Relaxed crystal structures

In2TeS4 (C2/m), relaxed in r2SCAN:
{"group": "C2/m", "cell": {"a": 13.687, "b": 3.901, "c": 6.892, "beta": 88.56}, "sites": [["In", "4i", 0.3021, 0, 0.3171], ["Te", "2a", 0, 0, 0], ["S", "4i", 0.1357, 0, 0.4904], ["S", "4i", 0.3618, 0, 0.9788]]}

PbIn2S4 (C2/m), no spin, relaxed in r2SCAN:
{"group": "C2/m", "cell": {"a": 14.832, "b": 3.931, "c": 6.519, "beta": 112.14}, "sites": [["In", "4i", 0.2679, 0, 0.28], ["Pb", "2a", 0, 0, 0], ["S", "4i", 0.1398, 0, 0.469], ["S", "4i", 0.3499, 0, 0.9985]]}

SrAs2S4 (P1), relaxed in r2SCAN:
{"group": "P1", "cell": {"a": 5.655, "b": 5.958, "c": 5.925, "alpha": 102.44, "beta": 92.47, "gamma": 107.82}, "sites": [["Sr", "1a", 0, 0, 0], ["As", "1a", 0.4247, 0.8515, 0.4491], ["As", "1a", 0.7709, 0.4279, 0.2944], ["S", "1a", 0.0147, 0.8519, 0.4763], ["S", "1a", 0.3728, 0.4468, 0.3832], ["S", "1a", 0.4755, 0.9195, 0.0991], ["S", "1a", 0.8159, 0.4402, 0.9361]]}
